Relaxed surfaces of AlCu8Si2 (P-3m1)

Miller indices refer to the conventional cell with roughly a = 4.0 Å, c = 9.8 Å. A slab's termination, or an adsorbate's site, needn't be the most stable one. Unless it was free, the lattice is the bulk crystal's, which may come from another functional.

A (0001) slab (2 Al, 16 Cu and 4 Si atoms), relaxed in r2SCAN:
22
Lattice="4.0215 0 0 -2.0107 3.4827 0 0 0 32.2142" pbc="T T F"
Cu 0 2.322 7.296
Si 2.011 1.161 7.937
Cu 0 0 8.431
Cu 0 2.322 9.649
Cu 2.011 1.161 10.397
Al 0 0 11.195
Cu 0 2.322 12.072
Cu 2.011 1.161 12.946
Cu 0 0 13.881
Si 0 2.322 14.435
Cu 2.011 1.161 15.423
Cu 0 2.322 16.791
Si 2.011 1.161 17.779
Cu 0 0 18.334
Cu 0 2.322 19.268
Cu 2.011 1.161 20.143
Al 0 0 21.019
Cu 0 2.322 21.817
Cu 2.011 1.161 22.566
Cu 0 0 23.783
Si 0 2.322 24.277
Cu 2.011 1.161 24.918

A (01-13) slab (5 Al, 40 Cu and 10 Si atoms), relaxed in r2SCAN:
55
Lattice="4.0215 0 0 -2.0107 14.2642 0 0 0 25.4015" pbc="T T F"
Cu 2.016 7.664 7.21
Si 0.006 6.48 7.339
Cu 2.016 5.233 7.559
Cu 2.017 10.314 7.679
Cu 0.006 8.901 7.87
Al 0.005 11.631 7.938
Cu 2.016 13.034 8.116
Cu 2.018 0.287 8.337
Cu 0.005 1.787 8.429
Si 2.015 3.014 8.555
Cu 0.005 4.51 8.751
Si 2.015 8.68 9.46
Cu 0.004 7.215 9.69
Cu 2.015 11.345 9.984
Cu 0.003 9.838 10.137
Al 0.004 0.047 10.17
Cu 0.004 12.861 10.156
Cu 2.014 1.5 10.511
Cu 2.016 4.476 10.483
Cu 0.005 3.003 10.697
Si 0.005 5.481 11.235
Cu 2.016 7.082 11.279
Cu 2.01 9.753 11.857
Si 0 11.298 11.922
Cu 2.011 12.602 12.144
Cu 0.001 1.201 12.341
Cu 0.001 14.066 12.418
Al 2.011 2.551 12.701
Cu 2.01 5.3 12.983
Cu -0.001 3.901 13.06
Cu -0.001 6.764 13.257
Si 2.011 8.068 13.48
Cu 0 9.613 13.544
Cu -0.005 12.284 14.123
Si 2.005 13.886 14.166
Cu -0.005 2.099 14.705
Cu 2.005 0.626 14.919
Cu 2.007 3.602 14.891
Al -0.004 5.055 15.232
Cu 2.007 6.505 15.246
Cu 2.007 9.528 15.265
Cu -0.004 8.021 15.418
Cu 2.007 12.151 15.711
Si -0.004 10.686 15.941
Cu -0.005 0.592 16.651
Si 2.006 2.088 16.847
Cu -0.005 3.315 16.972
Cu 2.004 4.815 17.064
Cu -0.005 6.332 17.285
Al 2.005 7.735 17.463
Cu 2.005 10.465 17.531
Cu -0.006 9.052 17.723
Cu -0.006 14.133 17.842
Si 2.005 12.886 18.063
Cu -0.006 11.702 18.192

A (01-11) slab (4 Al, 32 Cu and 8 Si atoms), relaxed in r2SCAN with the first 14 atoms held:
44
Lattice="4.0215 0 0 -2.0107 10.3166 0 0 0 27.3228" pbc="T T F"
Al 0 2.351 12.022
Si 2.011 5.738 12.041
Si 0 9.281 12.004
Cu 0 7.071 12.796
Cu 2.011 3.478 12.852
Cu 2.011 10.16 12.922
Cu 0 4.756 13.627
Cu 2.011 1.123 13.696
Cu 2.011 6.035 14.401
Cu 0 2.401 14.471
Cu 0 9.124 14.527
Si 0 0.14 15.282
Al 2.011 3.527 15.301
Si 0 6.914 15.319
Cu -0.003 2.779 7.322
Cu 2.007 4.099 7.799
Cu -0.002 0.282 8.082
Al 2.008 1.645 8.204
Si -0.004 4.775 8.688
Cu -0.002 7.148 8.707
Si 2.008 8.337 8.968
Cu -0.002 9.58 9.149
Cu 2.008 6.011 9.552
Cu -0.001 2.285 9.67
Cu 2.01 3.632 10.333
Cu 2.009 10.199 10.547
Cu 2.01 1.239 10.982
Cu 0 4.901 11.064
Cu 2.011 7.945 11.407
Cu 2.01 8.25 15.916
Cu 2.011 0.977 16.259
Cu 0.001 4.64 16.341
Cu 2.012 5.996 16.776
Cu 0 2.246 16.99
Cu 2.012 3.594 17.653
Cu 2.013 10.184 17.771
Cu 0.002 6.615 18.174
Si 2.014 7.858 18.355
Si 2.015 1.103 18.635
Cu 0.002 9.047 18.616
Al 0.002 4.234 19.119
Cu 2.013 5.596 19.241
Cu 0.004 1.78 19.524
Cu 2.014 3.099 20.001

A (11-20) slab (6 Al, 48 Cu and 12 Si atoms), relaxed in r2SCAN with the first 22 atoms held:
66
Lattice="6.9654 0 0 0 9.7109 0 0 0 24.1937" pbc="T T F"
Al 3.483 0 11.091
Cu 5.805 0.78 11.091
Cu 1.161 1.722 11.091
Cu 3.483 2.664 11.091
Si 5.805 3.182 11.091
Cu 1.161 4.182 11.091
Cu 5.805 5.529 11.091
Si 1.161 6.529 11.091
Cu 3.483 7.047 11.091
Cu 5.805 7.989 11.091
Cu 1.161 8.931 11.091
Al 0 0 13.102
Cu 2.322 0.78 13.102
Cu 4.644 1.722 13.102
Cu 0 2.664 13.102
Si 2.322 3.182 13.102
Cu 4.644 4.182 13.102
Cu 2.322 5.529 13.102
Si 4.644 6.529 13.102
Cu 0 7.047 13.102
Cu 2.322 7.989 13.102
Cu 4.644 8.931 13.102
Al 3.483 0 6.852
Cu 5.808 0.771 6.945
Cu 1.157 8.94 6.945
Si 5.943 3.091 7.033
Si 1.023 6.619 7.033
Cu 3.663 2.444 7.115
Cu 3.302 7.267 7.115
Cu 1.158 1.732 7.176
Cu 5.807 7.979 7.176
Cu 1.067 4.258 7.303
Cu 5.899 5.453 7.303
Al 0 0 8.991
Cu 2.405 0.765 9.045
Si 2.373 3.178 8.992
Cu 4.629 4.152 9.042
Cu 2.336 5.559 9.042
Si 4.593 6.533 8.992
Cu 4.56 8.946 9.045
Cu 0.029 2.739 9.149
Cu 6.936 6.972 9.149
Cu 4.751 1.698 9.157
Cu 2.215 8.013 9.157
Cu 1.268 1.698 15.037
Cu 3.512 2.739 15.045
Cu 3.453 6.972 15.045
Cu 5.697 8.013 15.037
Cu 5.888 0.765 15.149
Cu 1.078 8.946 15.149
Al 3.483 0 15.203
Si 5.856 3.178 15.202
Cu 1.147 4.152 15.152
Cu 5.819 5.559 15.152
Si 1.11 6.533 15.202
Cu 4.549 4.258 16.891
Cu 2.416 5.453 16.891
Cu 4.641 1.732 17.018
Cu 2.325 7.979 17.018
Cu 0.18 2.444 17.079
Cu 6.785 7.267 17.079
Cu 2.325 0.771 17.249
Si 2.46 3.091 17.161
Si 4.505 6.619 17.161
Cu 4.64 8.94 17.249
Al 0 0 17.342
